Relaxed structures: amorphous Zr68Ti13Al12Hf7 oxide

A learned potential made each cell by melting and quenching, and DFT then relaxed it at 0 K.

A cell of the glass, with its volume free (Al4Hf2O66Ti5Zr23), relaxed in r2SCAN+rVV10:
100
Lattice="10.813 0 0 0 10.813 0 0 0 10.813" pbc="T T T"
O 9.63 1.246 0.068
O 10.153 3.958 0.104
O 4.792 1.88 0.232
O 7.353 7.591 0.276
O 1.611 1.119 0.509
O 4.195 6.757 0.556
Zr 5.51 10.758 0.658
O 7.595 10.322 0.847
O 1.698 9.018 0.874
Al 0.735 4.569 1.063
O 1.304 6.206 1.232
O 3.525 0.075 1.509
Zr 3.093 2.313 1.455
Ti 8.585 8.549 1.518
O 4.091 4.092 1.585
O 6.62 5.218 1.598
O 10.006 7.416 1.642
O 5.298 9.065 1.592
Zr 8.313 4.13 1.659
Zr 5.753 7.149 1.653
O 6.971 2.642 2.06
O 1.324 3.288 2.158
Hf 8.312 0.903 2.298
O 9.447 9.92 2.418
O 9.455 2.557 2.531
O 10.241 4.958 2.565
Zr 2.389 9.639 2.79
O 7.576 7.698 2.873
Zr 5.538 4.093 3.03
O 6.565 0.384 3.187
Al 10.792 3.388 3.224
Ti 0.251 6.716 3.159
O 0.973 0.436 3.306
O 5.043 6.155 3.356
O 3.37 2.079 3.483
O 0.742 8.543 3.479
O 3.561 8.285 3.766
O 7.523 4.588 3.889
O 1.743 6.046 3.871
O 8.892 0.692 4.25
Zr 10.364 10.115 4.293
Ti 3.504 6.17 4.39
Al 8.057 7.38 4.531
Ti 2.068 1.513 4.587
O 3.887 4.418 4.708
O 9.762 6.732 4.665
O 2.79 10.552 4.721
O 0.584 3.138 4.804
O 5.948 2.758 4.961
Zr 6.977 0.935 5.063
O 8.346 9.05 5.065
Zr 4.075 9.189 5.543
O 8.411 2.544 5.731
O 7.128 6.554 5.796
O 5.221 0.072 5.853
O 0.315 0.867 5.926
Zr 7.412 4.38 5.879
O 3.817 7.006 6.047
O 10.719 9.19 6.149
O 2.667 2.093 6.229
Zr 4.423 3.015 6.264
Zr 10.218 2.689 6.37
Al 10.155 6.417 6.417
O 5.506 4.709 6.75
O 9.415 4.801 6.709
O 1.03 6.398 6.762
O 7.549 0.161 6.93
O 2.719 9.283 7.036
Hf 8.814 9.314 6.988
O 5.469 8.7 7.117
Zr 5.636 6.642 7.402
Zr 1.03 10.432 7.398
O 9.235 7.453 7.552
O 5.189 1.837 7.801
Zr 2.317 7.34 7.847
Zr 5.798 10.597 7.949
O 7.461 3.499 8.019
O 9.923 10.578 8.24
O 10.347 2.946 8.404
O 4.028 6.561 8.627
O 7.162 6.168 8.711
O 7.549 9.146 8.71
O 1.606 0.851 8.888
Zr 8.916 4.423 9.067
O 1.366 8.913 9.096
O 4.59 4.127 9.394
Zr 6.03 2.835 9.503
O 1.668 6.351 9.538
Ti 8.232 7.453 9.457
O 6.77 0.76 9.62
O 4.44 10.181 9.712
O 9.638 6.292 9.841
Zr 8.648 10.682 9.864
Zr 0.447 2.256 10.153
Zr 2.475 10.361 10.346
Zr 3.367 5.34 10.373
O 7.668 3.732 10.496
O 9.525 8.87 10.462
O 1.924 3.731 10.644
Zr 0.483 7.584 10.703

A cell of the glass, with its volume free (Al4Hf2O64Ti4Zr23), relaxed in r2SCAN+rVV10:
97
Lattice="10.401 0 0 0 10.401 0 0 0 10.401" pbc="T T T"
Zr 4.844 4.194 0.07
O 4.519 6.231 0.064
Zr 1.393 8.306 0.292
Zr 1.796 1.812 0.411
Al 5.47 1.53 0.487
O 0.435 6.244 0.497
O 3.819 2.323 0.582
O 8.275 10.015 0.581
O 9.977 1.784 1.068
O 5.561 8.078 1.107
O 1.418 10.298 1.065
O 5.604 10.374 1.197
O 6.37 5.104 1.253
O 8.041 7.496 1.354
O 1.38 3.576 1.577
O 9.033 4.134 1.574
O 2.698 7.558 1.722
O 3.807 4.734 1.878
Zr 9.386 6.227 1.999
O 0.152 8.38 1.981
O 5.906 2.617 2.091
Zr 7.127 9.369 2.197
Zr 4.454 6.686 2.36
Al 10.236 2.916 2.541
Al 0.201 10.249 2.515
Ti 7.314 3.865 2.652
Ti 2.432 4.136 2.976
O 0.846 1.476 3.086
O 7.79 5.607 3.244
O 8.676 2.626 3.429
O 6.2 7.88 3.443
O 8.923 10.009 3.354
Zr 1.51 7.784 3.481
O 6.161 0.268 3.635
O 2.464 5.829 3.757
O 10.254 6.516 3.767
O 3.245 2.76 3.865
O 0.584 3.887 3.993
O 3.621 8.072 4.029
O 1.191 9.675 4.02
Zr 5.211 2.062 4.084
O 4.986 5.706 4.253
O 6.644 3.538 4.408
O 3.758 0.439 4.628
Hf 1.866 1.1 4.788
Zr 6.806 6.389 4.832
Zr 5.121 9.325 4.794
Ti 8.73 10.166 5.262
O 7.277 9.004 5.402
Zr 8.641 2.844 5.473
Zr 0.38 5.291 5.479
O 10.137 1.239 5.643
O 8.63 4.969 5.565
Zr 3.516 6.544 5.554
O 1.385 7.259 5.56
O 7.549 1.139 5.83
O 5.313 7.638 5.981
O 5.031 2.455 6.191
O 2.256 4.965 6.294
O 2.289 2.277 6.478
O 9.532 9.068 6.533
O 10.205 3.535 6.85
O 7.419 6.697 6.777
O 5.171 10.123 6.822
O 1.624 10.208 6.82
O 4.494 5.574 7.141
Zr 3.665 3.653 7.213
O 3.109 8.134 7.191
Zr 0.789 8.229 7.268
O 7.599 3.17 7.408
Hf 6.751 8.516 7.365
O 10.241 6.15 7.515
Zr 0.631 1.724 7.621
Zr 6.248 1.625 7.735
Zr 8.221 5.1 7.697
Zr 3.406 10.094 7.956
O 7.378 10.275 8.194
O 4.921 3.036 8.668
Zr 3.75 6.723 8.677
O 9.448 1.133 8.812
O 2.21 1.084 8.946
O 1.753 7.03 8.943
O 5.448 8.09 8.924
O 6.559 5.291 9
O 8.008 7.94 9.02
O 2.94 4.69 9.093
Zr 0.771 5.182 9.208
O 0.154 9.028 9.161
O 4.968 0.471 9.28
Ti 8.78 9.714 9.326
O 0.721 3.046 9.383
O 9.159 4.668 9.449
O 3.251 8.947 9.768
O 6.907 2.258 10.06
Zr 8.92 2.704 10.088
Zr 6.719 6.796 10.291
Al 4.937 9.306 10.302

A cell of the glass, with its volume free (Al4Hf2O66Ti5Zr23), relaxed in r2SCAN+rVV10:
100
Lattice="10.4828 0 0 0 10.4828 0 0 0 10.4828" pbc="T T T"
O 8.029 10.064 0.038
Al 8.972 1.079 0.147
O 6.296 4.527 0.249
O 3.816 4.118 0.417
Zr 4.116 2.123 0.831
O 10.033 4.12 0.81
Zr 3.305 7.524 0.789
Zr 1.705 4.635 0.852
O 5.235 6.677 0.995
Zr 6.127 10.027 1.006
O 0.872 6.585 1.222
Zr 1.593 0.325 1.287
Hf 9.809 7.866 1.355
O 7.927 7.135 1.505
O 5.937 1.413 1.606
O 2.02 2.463 1.611
O 3.649 0.241 1.67
O 8.905 1.682 1.794
Zr 5.162 4.975 2.034
O 10.355 9.754 1.963
O 3.107 5.814 2.096
O 2.344 8.439 2.428
O 5.165 8.756 2.355
O 7.571 9.633 2.511
Zr 9.201 3.632 2.627
O 7.135 3.831 2.714
O 4.253 3.106 2.787
O 0.983 4.519 2.954
Zr 9.18 0.298 3.329
O 10.081 7.296 3.293
Zr 1.547 6.541 3.389
Zr 3.711 9.557 3.545
O 1.93 0.603 3.569
Zr 6.734 8.002 3.604
O 10.382 2.323 3.69
Zr 2.16 2.932 3.691
O 5.349 6.202 3.677
Zr 5.993 2.333 3.8
O 7.679 1.292 4.304
O 4.673 0.857 4.426
O 7.795 6.519 4.544
O 3.068 4.647 4.601
O 3.171 7.403 4.569
O 9.162 4.227 4.777
O 5.421 8.905 4.826
O 8.403 9.168 4.796
O 5.871 3.797 5.126
O 0.633 9.126 5.064
Ti 4.186 5.901 5.17
Zr 9.502 7.409 5.33
Ti 1.367 0.301 5.418
O 0.831 6.461 5.351
O 9.92 0.839 5.488
O 1.734 2.286 5.608
O 2.97 9.759 5.624
Ti 9.955 2.809 5.746
Zr 7.415 4.832 5.932
Zr 8.094 0.195 6.166
O 5.808 6.299 6.285
Zr 1.992 7.939 6.305
Hf 4.952 10.342 6.26
O 6.382 1.257 6.607
O 8.363 2.829 6.724
O 8.647 6.221 6.924
O 3.086 6.32 6.894
O 6.805 9.263 7.02
O 10.27 8.138 7.241
O 1.183 0.48 7.44
O 0.29 3.128 7.423
O 3.788 0.951 7.535
O 4.455 8.699 7.506
Ti 5.842 7.529 7.618
O 6.35 4.088 7.89
Zr 2.152 2.265 8.025
O 3.35 4.044 8.096
O 8.835 10.477 8.072
O 2.097 8.676 8.178
Al 2.309 5.532 8.281
Zr 6.778 2.2 8.37
O 0.542 5.654 8.355
Al 9.639 6.79 8.361
Zr 0.339 9.589 8.786
Al 7.434 9.642 8.828
O 5.36 6.242 8.89
O 7.212 7.904 8.982
Zr 3.549 9.91 9.034
O 6.01 0.199 9.23
Zr 9.885 3.939 9.186
Ti 4.912 4.394 9.196
O 8.691 5.584 9.415
O 5.162 2.545 9.521
O 8.455 2.4 9.554
O 1.368 3.504 9.618
O 9.869 8.005 9.76
O 2.806 1.229 9.878
O 2.7 6.143 9.891
O 0.145 0.692 10.198
Zr 7.011 6.357 10.344
O 4.628 8.864 10.333
O 1.965 9.289 10.431

A cell of the glass, with its volume free (Al4Hf2O66Ti5Zr23), relaxed in r2SCAN+rVV10:
100
Lattice="10.4867 0 0 0 10.4867 0 0 0 10.4867" pbc="T T T"
Zr 1.895 9.562 0.034
O 0.386 7.801 0.298
O 0.542 2.638 0.404
Zr 4.454 1.105 0.55
O 6.22 2.248 0.7
Zr 9.215 0.795 0.813
Hf 1.895 6.465 0.903
O 5.598 8.072 0.98
Zr 5.6 4.295 1.144
Zr 2.304 3.445 1.175
Zr 9.558 3.952 1.279
O 8.463 7.306 1.282
O 2.944 7.993 1.435
O 7.578 4.331 1.536
O 3.064 10.318 1.623
O 0.843 4.949 1.84
O 0.488 10.126 1.798
Al 6.808 7.182 1.937
O 3.414 5.05 1.962
O 3.531 2.109 2.243
O 5.376 0.246 2.314
O 8.95 2.205 2.274
O 8.44 9.983 2.253
Zr 9.828 8.41 2.383
O 5.849 5.85 2.529
Zr 4.431 8.888 2.603
O 1.207 2.769 3.014
Zr 1.827 0.788 3.085
O 0.874 7.213 3.073
O 5.676 3.448 3.154
O 9.299 4.626 3.345
O 6.5 8.174 3.331
Zr 7.739 3.339 3.578
Zr 4.9 1.608 3.923
Zr 4.361 5.232 3.894
Zr 0.723 4.575 3.997
O 3.998 7.41 4.034
O 2.417 9.325 3.969
Hf 7.399 9.803 4.031
O 6.997 1.384 4.059
O 9.065 8.378 4.29
O 2.351 5.67 4.521
Ti 2.064 7.573 4.472
O 0.531 0.473 4.645
O 5.313 9.748 4.69
O 3.047 1.068 4.822
O 3.835 3.465 4.778
O 8.966 2.361 5.213
O 5.382 5.931 5.479
Al 0.044 1.839 5.643
O 10.297 5.641 5.65
O 1.064 3.315 5.652
O 7.089 3.798 5.653
Zr 5.241 7.98 5.839
O 0.895 8.175 5.897
O 5.45 1.719 6.032
O 7.815 10.293 5.981
Ti 7.328 1.793 6.054
Zr 1.931 10.109 6.089
Zr 9.326 7.377 6.187
O 7.281 7.471 6.229
O 3.258 8.327 6.448
Zr 3.628 2.621 6.554
Zr 6.52 5.212 7.036
O 0.575 0.972 7.083
Zr 0.853 4.759 7.234
O 3.252 0.66 7.304
O 2.615 5.741 7.285
O 4.797 4.01 7.479
O 5.641 9.308 7.595
O 7.745 1.404 7.789
O 8.459 5.731 7.857
Ti 2.072 7.547 7.869
O 9.239 8.567 7.915
O 2.298 3.254 8.047
O 5.178 6.654 7.973
Zr 7.617 9.753 8.024
O 0.377 6.66 8.135
O 10.156 3.412 8.162
Al 4.442 10.383 8.293
O 1.764 9.264 8.394
O 7.004 3.803 8.73
Zr 0.94 1.815 8.939
Al 8.734 4.152 8.903
Zr 3.752 5.023 8.918
O 5.296 1.235 9.041
O 7.182 7.955 9.353
Ti 6.971 2.035 9.498
O 2.957 7.137 9.474
Zr 9.15 7.151 9.543
Ti 5.332 7.724 9.62
O 0.087 0.176 9.847
O 4.176 9.488 9.806
O 7.745 0.193 9.952
O 2.542 1.111 10.052
O 8.7 2.628 10.147
O 2.027 4.895 10.089
O 9.381 5.237 10.156
O 5.232 5.805 10.256
O 4.061 3.339 10.458
